Computed properties of V5RhSi2 (P-4m2)

This crystal was built from V5RhGa2 (P-4m2; itself a constructed crystal) by replacing Ga by Si.

Method
The geometry is from r2SCAN (500 eV cutoff) under symmetry constraints. Values from PBEsol follow a separate relaxation.

Computing times, on virtual CPUs of a shared Intel Xeon server
Method | k-points | One run
r2SCAN | 8×8×8 | 96 s on 1 CPU
PBEsol | 8×8×8 | 99 s on 1 CPU
r2SCAN+SOC | 8×8×8 | 3 min on 2 CPUs
HSE06 | 7×7×7 | 91 s on 4 CPUs
HISS | 7×7×7 | 93 s on 4 CPUs
One run is the wall time to compute the 8-atom cell from scratch, at fixed geometry with those k-points, plus any analysis of its bands, orbitals and charges, which differs between methods.

The resistivity is only the part that phonons cause in a perfect, ordered crystal, by the Boltzmann equation with harmonic phonons and no thermal expansion. In tests, half of 74 compounds measured 1.1 to 2 times r2SCAN's value, or 1.2 to 2.1 times PBEsol's, in part from their defects. A quarter measured more, carbides often several times as much, and a few about a third less than was computed. With a mean free path under about 3 nm a real metal's resistivity begins to saturate. That is left out, and may be why PBEsol puts titanium's and vanadium's about 25% high. Vanadium's is 60% high in r2SCAN, which makes its coupling too strong. The mean over directions is the inverse of the mean conductivity, and is near a polycrystal's value.

Structure
The crystal is tetragonal (P-4m2). Its primitive cell in extended XYZ format, in Å:
8
Lattice="4.6423 0 0 0 4.6423 0 0 0 4.7301" pbc="T T T"
V 0 0 0
V 1.17 2.321 1.165
V 2.321 3.472 3.565
V 3.472 2.321 1.165
V 2.321 1.17 3.565
Si 0 2.321 3.584
Si 2.321 0 1.146
Rh 0 0 2.365

Stability
At 0 K, r2SCAN finds no imaginary vibration in a supercell of 216 atoms.

Properties
Formation energy (eV/atom): r2SCAN gives −0.615, PBEsol gives −0.621
Volume per atom (Å³): r2SCAN gives 12.74, PBEsol gives 12.55
Resistivity from phonons at 300 K (mean over directions), in μΩ cm: r2SCAN gives 43.3, PBEsol gives 37.9
Bulk modulus (GPa): PBEsol gives 224

It has no band gap in r2SCAN, and the states at the Fermi level are mainly V d. It has none in HSE06 or HISS either.